Relaxed structures: amorphous Co57Ni27B16

A learned potential made each cell by melting and quenching, and DFT then relaxed it at 0 K.

A cell of the glass, with its volume free (B16Co56Ni27), relaxed in r2SCAN:
99
Lattice="9.9756 0 0 0 9.9756 0 0 0 9.9756" pbc="T T T"
Ni 8.428 3.31 0.103
Co 7.888 6.982 0.061
B 6.035 7.889 0.125
Co 0.735 3.005 0.312
Ni 4.502 9.31 0.438
B 7.545 4.994 0.509
Co 0.865 9.34 0.501
Co 5.906 3.449 0.707
Co 3.009 2.707 0.761
B 3.005 0.493 0.977
Co 6.771 9.831 1.119
B 7.058 1.898 1.164
Ni 3.816 4.834 1.308
Co 4.46 7.139 1.32
Ni 8.92 1.102 1.381
Co 4.831 1.419 1.604
Co 0.842 7.03 1.622
Co 8.93 8.412 1.603
Ni 1.476 4.766 1.939
Ni 1.397 1.185 2.033
Ni 8.797 5.55 2.037
Co 6.26 5.433 2.138
Ni 6.768 7.633 2.07
Ni 2.716 8.67 2.104
B 2.759 6.415 2.35
Ni 9.886 3.132 2.53
Co 7.577 3.514 2.494
Co 5.071 9.271 2.818
B 3.247 0.562 2.9
Ni 5.106 3.521 3.008
B 4.476 5.507 2.983
Co 6.793 1.465 3.124
Co 0.51 9.118 3.122
Co 2.922 2.708 3.218
Co 7.778 9.413 3.339
B 4.709 1.4 3.624
Ni 8.946 7.228 3.7
Co 9.459 1.123 3.797
Ni 4.055 7.238 3.769
Ni 2.848 4.997 3.973
Co 1.539 7.144 3.993
Co 0.142 5.064 4.055
Ni 7.56 5.322 4.181
B 0.729 2.87 4.339
Co 1.791 1.107 4.432
Co 6.398 7.729 4.361
Co 8.588 3.215 4.713
Ni 3.2 9.23 4.757
Co 5.958 2.626 4.946
Co 5.195 5.261 4.929
Ni 5.692 0.064 4.962
Co 7.773 1.139 5.393
B 3.04 6.578 5.437
Co 8.372 8.812 5.435
Co 3.942 1.564 5.523
Ni 0.722 9.318 5.509
Co 2.236 3.116 5.816
B 0.31 3.716 5.843
B 3.417 4.818 5.899
Co 9.926 7.206 5.886
Co 1.448 5.44 6.016
Co 4.728 7.471 6.116
Co 0.137 1.697 6.223
Ni 7.153 6.55 6.217
Co 6.874 4.167 6.261
Co 9.012 5.133 6.294
Co 6.524 8.742 6.721
Ni 2.143 0.613 6.809
Co 4.521 3.438 6.813
Co 2.456 8.053 6.902
Co 6.101 1.442 7.102
Co 4.358 9.735 7.096
Ni 8.403 0.214 7.385
Co 8.361 2.728 7.364
Co 5.42 5.595 7.488
Co 3.079 5.842 7.638
Ni 8.491 7.676 7.821
Ni 0.461 3.864 7.885
Co 0.633 6.39 8.039
Co 0.56 8.898 7.986
Co 2.415 2.434 8.304
Ni 6.357 3.482 8.444
Co 7.984 5.206 8.376
B 6.583 7.229 8.399
Co 4.465 7.679 8.614
Co 0.139 1.28 8.69
Ni 6.254 9.43 8.802
Ni 2.73 9.788 8.944
Co 4.656 1.552 9.043
Co 4.148 3.965 9.043
Ni 7.353 1.434 9.243
Co 2.041 4.806 9.511
B 3.729 6.033 9.637
Co 2.162 7.447 9.561
B 9.851 7.608 9.642
Co 8.649 9.403 9.552
Co 5.759 5.752 9.767
B 1.734 1.246 9.958
Co 9.822 5.386 9.968

A cell of the glass, with its volume free (B16Co58Ni27), relaxed in r2SCAN:
101
Lattice="10.0373 0 0 0 10.0373 0 0 0 10.0373" pbc="T T T"
Co 5.5 6.107 0.026
B 3.418 6.557 0.005
Co 8.365 9.89 0.135
Co 7.294 3.914 0.209
Co 1.174 5.809 0.185
Co 6.957 7.948 0.179
Co 9.3 7.374 0.444
Co 4.307 1.27 0.941
Ni 2.235 7.89 0.961
B 5.434 3.423 1.138
Ni 1.136 3.515 1.071
Co 6.732 1.724 1.234
Co 8.949 2.358 1.227
Co 5.805 9.569 1.193
Ni 9.226 5.084 1.279
Co 0.314 9.432 1.617
Co 7.169 6.16 1.722
Ni 1.99 1.3 1.756
Co 4.644 7.442 1.775
Ni 3.495 3.266 1.853
Co 2.774 5.713 1.949
Co 5.093 5.125 2.211
B 8.812 7.886 2.28
Co 3.649 9.507 2.318
Co 8.294 0.1 2.434
B 0.963 4.955 2.507
Ni 0.579 6.934 2.531
Co 7.128 3.835 2.571
B 5.228 2.696 2.764
Ni 6.922 8.283 2.772
B 2.532 7.711 2.908
Co 9.447 3.664 3.081
Co 5.856 0.658 3.234
Co 0.166 1.327 3.247
Co 1.752 3.236 3.424
B 5.706 6.968 3.51
Ni 3.652 1.533 3.628
Co 7.922 1.949 3.745
Co 8.563 6.019 3.659
Co 1.722 9.596 3.653
B 2.398 5.174 3.891
Co 3.839 6.583 4.005
Ni 9.471 8.54 4.04
Ni 4.026 4.004 4.16
Co 6.312 5.295 4.279
B 7.374 9.542 4.266
B 3.159 8.479 4.441
B 1.84 1.496 4.466
Ni 5.081 8.746 4.47
B 8.95 0.419 4.553
Co 6.033 2.765 4.622
Ni 0.574 5.1 4.599
Co 1.515 7.309 4.8
Ni 7.187 7.541 5.03
Co 0.012 2.749 5.142
Co 8.071 4.015 5.178
Co 6.217 0.55 5.585
Co 0.561 0.514 5.708
Co 3.004 0.098 5.766
Co 2.151 3.194 5.822
Co 9.387 6.811 5.844
Co 4.224 2.06 5.913
Ni 2.882 5.4 5.919
Co 5.249 6.638 5.994
Ni 8.326 9.289 6.087
Co 5.353 4.347 6.18
Ni 8.303 1.714 6.253
Ni 3.228 7.802 6.377
Co 7.512 5.827 6.702
Co 10.015 4.629 6.794
B 1.486 6.512 6.793
Co 0.611 8.463 6.834
Ni 5.282 9.092 7.081
Co 6.163 2.265 7.226
B 7.276 0.325 7.41
B 2.549 2.041 7.363
Co 0.476 2.444 7.588
Co 8.037 3.758 7.595
Ni 3.811 3.533 7.758
Ni 1.751 0.33 7.883
Ni 9.358 0.338 7.943
B 3.368 9.122 7.866
Co 4.073 6.021 8.012
Ni 6.23 7.18 8.068
Co 4.112 0.959 8.157
Co 1.88 4.857 8.199
Co 9.989 6.474 8.246
Co 8.372 8.19 8.247
Co 5.986 4.642 8.35
Ni 2.254 7.484 8.553
Co 7.942 1.902 9.009
Co 6.191 0.262 9.076
Co 9.704 3.932 9.235
Co 7.939 5.868 9.213
Co 0.49 8.87 9.328
Ni 5.372 2.624 9.397
Ni 4.457 8.333 9.419
Co 2.539 2.327 9.502
Ni 0.433 1.272 9.892
Ni 3.706 4.526 9.963
Co 2.662 9.935 9.991

A cell of the glass, with its volume free (B16Co56Ni27), relaxed in r2SCAN:
99
Lattice="9.9545 0 0 0 9.9545 0 0 0 9.9545" pbc="T T T"
Co 6.443 0.981 0.031
Ni 1.169 6.199 0.365
B 5.563 5.161 0.457
Co 3.528 5.541 0.5
Ni 5.921 8.667 0.583
Ni 4.111 0.276 0.663
Ni 3.264 7.93 0.723
Co 8.336 2.626 0.888
Co 7.068 6.529 0.928
Co 9.056 5.203 0.986
Co 1.641 9.914 1.036
Ni 3.106 2.285 1.324
B 4.937 6.74 1.38
Co 9.595 7.775 1.401
Co 5.587 2.484 1.572
Co 8.815 0.454 1.822
Co 0.591 2.127 1.803
B 1.611 7.731 1.845
Ni 2.097 4.297 1.953
Co 6.943 4.34 2.001
Ni 6.489 0.351 2.294
Ni 4.529 4.511 2.338
Ni 7.538 8.244 2.491
Co 3.207 6.558 2.713
Ni 5.034 8.394 2.68
Ni 0.713 6.038 2.772
Co 9.139 3.856 2.89
Ni 2.844 9.02 2.889
Co 4.395 0.975 2.961
Co 0.583 9.426 3.143
B 3.45 2.977 3.189
Co 5.989 6.288 3.16
Ni 8.337 6.137 3.277
Co 2.102 1.405 3.394
Ni 7.497 2.217 3.363
B 9.378 7.823 3.477
Co 9.719 1.557 4.014
Co 1.183 3.631 3.988
Co 5.327 3.054 4.079
B 2.202 5.535 4.098
Co 8.205 9.747 4.087
B 4.475 9.437 4.39
Ni 7.288 4.397 4.581
Ni 1.261 7.541 4.561
Co 4.568 5.411 4.733
Ni 6.132 0.675 4.826
Co 3.696 7.603 4.768
Ni 6.202 8.146 4.764
Co 3.89 1.556 5.115
Co 3.084 3.697 5.136
Co 0.042 5.478 5.091
B 7.02 6.303 5.081
Ni 2.506 9.712 5.104
Ni 8.578 7.656 5.316
B 6.864 2.497 5.375
Co 9.241 3.282 5.522
Ni 0.158 9.532 5.523
Ni 1.46 1.875 5.763
Co 8.308 1.127 6.146
Co 2.25 5.772 6.114
B 1.123 3.86 6.211
B 7.166 9.298 6.18
Co 6.028 5.156 6.546
Co 4.748 9.22 6.475
Co 4.938 3.07 6.646
B 3.93 4.832 6.664
Co 2.343 8.184 6.722
Co 8.393 5.542 6.752
Ni 4.394 6.819 6.911
Co 0.313 7.229 6.979
Co 6.86 7.347 7.022
Co 7.479 3.355 7.095
Co 6.065 1.267 7.209
Co 3.396 1.077 7.273
Ni 1.145 0.179 7.55
Co 2.596 3.475 7.598
Ni 8.811 9.099 7.578
Ni 0.188 2.511 7.7
Co 0.632 5.056 7.842
Co 6.512 9.233 8.263
Co 8.059 1.537 8.529
Co 2.591 6.737 8.484
Co 4.552 4.67 8.554
Ni 3.312 9.063 8.638
B 4.874 0.292 8.687
Co 6.897 5.492 8.697
Co 8.755 4.089 8.922
Co 8.993 6.772 8.972
Co 4.462 2.258 9.117
B 2.21 4.875 9.088
B 7.087 7.534 9.085
Co 2.155 1.504 9.229
Co 5.066 7.018 9.16
Co 0.868 8.416 9.217
Co 6.473 3.341 9.424
Co 9.908 0.798 9.591
Co 0.889 3.455 9.842
B 3.062 3.568 9.761
Co 8.254 9.025 9.944

A cell of the glass, with its volume free (B16Co58Ni27), relaxed in r2SCAN:
101
Lattice="10.0425 0 0 0 10.0425 0 0 0 10.0425" pbc="T T T"
Co 3.719 1.908 0.146
Co 5.141 5.78 0.198
Co 8.382 4.97 0.264
Co 0.323 6.291 0.264
Co 6.52 2.97 0.368
Ni 2.158 8.032 0.384
Co 0.972 2.202 0.54
Ni 8.89 0.898 0.559
B 2.364 3.597 0.769
Ni 7.011 7.138 0.925
Co 4.142 9.53 0.963
B 3.966 7.263 1.078
Co 9.107 8.225 1.124
Co 2.637 5.599 1.181
Co 6.977 9.673 1.409
Co 0.763 9.603 1.632
Ni 0.534 4.382 1.657
Co 4.482 3.762 1.753
Ni 8.564 3.15 1.905
Co 6.617 4.886 1.891
Ni 2.578 0.911 2.007
Co 5.19 1.346 1.953
B 7.492 1.46 2.051
Ni 0.963 7.165 2.276
Co 8.773 5.934 2.511
Co 5.436 8.374 2.534
B 7.705 8.117 2.613
Ni 2.333 3.187 2.675
Co 3.012 8.213 2.673
Ni 0.344 1.762 2.808
Co 4.392 6.089 2.803
Co 8.756 0.055 2.964
Co 6.478 2.888 3.112
Co 1.968 5.345 3.482
Co 6.619 6.551 3.506
Co 3.911 0.01 3.712
B 7.705 4.569 3.732
Co 6.414 0.589 3.817
B 3.712 4.32 3.757
Co 9.513 8.105 3.783
B 2.241 1.604 3.908
B 0.213 6.19 3.947
Co 4.258 2.359 4.006
Co 9.813 4.076 4.047
Co 1.342 9.734 4.008
Co 8.333 2.073 4.254
Ni 5.579 4.538 4.455
Co 1.861 7.407 4.551
Co 4.647 7.809 4.611
Co 7.215 8.588 4.566
Ni 8.562 6.292 5.044
Ni 0.605 1.781 5.147
Co 2.141 3.565 5.06
Ni 3.589 5.749 5.355
Co 9.311 9.941 5.37
Ni 6.165 2.317 5.742
Co 5.078 10.017 5.711
Co 3.007 1.369 5.834
Ni 7.694 4.247 5.757
Ni 0.795 5.588 5.818
Co 2.869 9.063 5.795
Co 6.181 6.34 5.953
Ni 4.103 3.46 6.248
B 6.065 8.315 6.199
Co 7.339 0.355 6.284
Co 0.499 8.238 6.347
B 5.918 4.181 6.536
Ni 8.715 2.344 6.556
B 2.339 6.882 6.581
B 9.373 6.621 6.886
Co 8.025 8.144 6.865
Co 4.327 7.546 6.978
Ni 0.76 3.109 7.064
B 7.765 5.952 7.102
Co 1.346 0.435 7.152
B 5.573 1.093 7.312
Co 2.465 4.762 7.31
Co 9.319 4.743 7.72
Ni 4.787 5.29 7.708
Co 9.212 0.416 7.922
Ni 5.98 9.257 7.896
Ni 3.823 0.309 7.963
Ni 2.315 8.431 7.989
Co 2.668 2.4 8.131
Co 0.889 6.542 8.091
Co 5.206 2.792 8.24
Ni 7.002 4.454 8.334
Co 7.321 1.719 8.358
Co 6.33 6.97 8.461
B 0.668 1.712 8.65
Co 8.609 6.831 8.906
Co 2.998 6.285 9.004
Ni 0.212 8.667 9.076
Co 9.102 2.947 9.271
Co 1.188 4.29 9.263
Co 4.316 8.127 9.265
Co 7.896 9.086 9.275
Co 3.732 4.1 9.484
Ni 1.95 0.307 9.563
Ni 5.687 0.734 9.663
B 6.024 8.693 9.975
